Relaxed structures: Nb5O2

In Nb5O2, a fraction x of the O atoms was replaced by Se. Every composition used one cell of 14 atoms with 4 of these sites, and the atoms and the lattice relaxed.

Nb5O2 (I4/mmm), relaxed in r2SCAN+D3(BJ):
{"group": "I4/mmm", "cell": {"a": 3.156, "c": 19.452}, "sites": [["Nb", "2a", 0, 0, 0], ["Nb", "4e", 0, 0, 0.1798], ["Nb", "4e", 0, 0, 0.4142], ["O", "4e", 0, 0, 0.2981]]}

Nb10SeO3 (Amm2), relaxed in rVV10:
{"group": "Amm2", "cell": {"a": 4.489, "b": 4.492, "c": 23.385}, "sites": [["Nb", "2a", 0, 0, 0.1492], ["Nb", "2a", 0, 0, 0.4235], ["Nb", "2a", 0, 0, 0.5697], ["Nb", "2a", 0, 0, 0.8392], ["Nb", "2a", 0, 0, 0.997], ["Nb", "2b", 0.5, 0, 0.0672], ["Nb", "2b", 0.5, 0, 0.3434], ["Nb", "2b", 0.5, 0, 0.4965], ["Nb", "2b", 0.5, 0, 0.6492], ["Nb", "2b", 0.5, 0, 0.9239], ["O", "2a", 0, 0, 0.3283], ["O", "2b", 0.5, 0, 0.1627], ["O", "2b", 0.5, 0, 0.8283], ["Se", "2a", 0, 0, 0.7219]]}

Nb10SeO3 (Amm2), relaxed in HSE06+D3(BJ):
{"group": "Amm2", "cell": {"a": 4.375, "b": 4.384, "c": 22.384}, "sites": [["Nb", "2a", 0, 0, 0.1507], ["Nb", "2a", 0, 0, 0.4227], ["Nb", "2a", 0, 0, 0.5702], ["Nb", "2a", 0, 0, 0.8391], ["Nb", "2a", 0, 0, 0.9972], ["Nb", "2b", 0.5, 0, 0.0683], ["Nb", "2b", 0.5, 0, 0.3413], ["Nb", "2b", 0.5, 0, 0.4969], ["Nb", "2b", 0.5, 0, 0.6506], ["Nb", "2b", 0.5, 0, 0.923], ["O", "2a", 0, 0, 0.3261], ["O", "2b", 0.5, 0, 0.166], ["O", "2b", 0.5, 0, 0.8261], ["Se", "2a", 0, 0, 0.7219]]}

Nb5SeO (Cmmm), relaxed in rVV10:
{"group": "Cmmm", "cell": {"a": 4.572, "b": 24.971, "c": 4.543}, "sites": [["Nb", "2a", 0, 0, 0], ["Nb", "2c", 0, 0.5, 0.5], ["Nb", "4i", 0, 0.1407, 0], ["Nb", "4i", 0, 0.4313, 0], ["Nb", "4j", 0, 0.0652, 0.5], ["Nb", "4j", 0, 0.3594, 0.5], ["O", "4j", 0, 0.154, 0.5], ["Se", "4i", 0, 0.3004, 0]]}

Nb5SeO (Cmmm), relaxed in HSE06+D3(BJ) (doubtful: it relaxed to a cell whose proportions differ from the given one's by over 8%):
{"group": "Cmmm", "cell": {"a": 4.537, "b": 22.313, "c": 4.396}, "sites": [["Nb", "2a", 0, 0, 0], ["Nb", "2c", 0, 0.5, 0.5], ["Nb", "4i", 0, 0.154, 0], ["Nb", "4i", 0, 0.4265, 0], ["Nb", "4j", 0, 0.071, 0.5], ["Nb", "4j", 0, 0.3488, 0.5], ["O", "4j", 0, 0.1676, 0.5], ["Se", "4i", 0, 0.2868, 0]]}

Nb10Se3O (Amm2), relaxed in rVV10:
{"group": "Amm2", "cell": {"a": 4.702, "b": 4.699, "c": 23.995}, "sites": [["Nb", "2a", 0, 0, 0.0015], ["Nb", "2a", 0, 0, 0.144], ["Nb", "2a", 0, 0, 0.4339], ["Nb", "2a", 0, 0, 0.5681], ["Nb", "2a", 0, 0, 0.8624], ["Nb", "2b", 0.5, 0, 0.072], ["Nb", "2b", 0.5, 0, 0.3625], ["Nb", "2b", 0.5, 0, 0.5016], ["Nb", "2b", 0.5, 0, 0.644], ["Nb", "2b", 0.5, 0, 0.9331], ["O", "2a", 0, 0, 0.659], ["Se", "2a", 0, 0, 0.3091], ["Se", "2b", 0.5, 0, 0.1994], ["Se", "2b", 0.5, 0, 0.8094]]}

Nb10Se3O (Amm2), relaxed in HSE06+D3(BJ):
{"group": "Amm2", "cell": {"a": 4.605, "b": 4.603, "c": 21.546}, "sites": [["Nb", "2a", 0, 0, 0.0015], ["Nb", "2a", 0, 0, 0.1582], ["Nb", "2a", 0, 0, 0.4293], ["Nb", "2a", 0, 0, 0.5752], ["Nb", "2a", 0, 0, 0.8506], ["Nb", "2b", 0.5, 0, 0.0769], ["Nb", "2b", 0.5, 0, 0.3518], ["Nb", "2b", 0.5, 0, 0.5017], ["Nb", "2b", 0.5, 0, 0.6581], ["Nb", "2b", 0.5, 0, 0.929], ["O", "2a", 0, 0, 0.6724], ["Se", "2a", 0, 0, 0.2945], ["Se", "2b", 0.5, 0, 0.2065], ["Se", "2b", 0.5, 0, 0.7944]]}

Nb5Se2 (I4/mmm), relaxed in r2SCAN+D3(BJ):
{"group": "I4/mmm", "cell": {"a": 3.35, "c": 23.182}, "sites": [["Nb", "2a", 0, 0, 0], ["Nb", "4e", 0, 0, 0.1417], ["Nb", "4e", 0, 0, 0.4307], ["Se", "4e", 0, 0, 0.3079]]}

Nb5Se2 (I4/mmm), relaxed in rVV10:
{"group": "I4/mmm", "cell": {"a": 3.395, "c": 23.792}, "sites": [["Nb", "2a", 0, 0, 0], ["Nb", "4e", 0, 0, 0.139], ["Nb", "4e", 0, 0, 0.4318], ["Se", "4e", 0, 0, 0.3093]]}

Nb5Se2 (I4/mmm), relaxed in HSE06+D3(BJ):
{"group": "I4/mmm", "cell": {"a": 3.305, "c": 22.02}, "sites": [["Nb", "2a", 0, 0, 0], ["Nb", "4e", 0, 0, 0.1485], ["Nb", "4e", 0, 0, 0.4281], ["Se", "4e", 0, 0, 0.301]]}
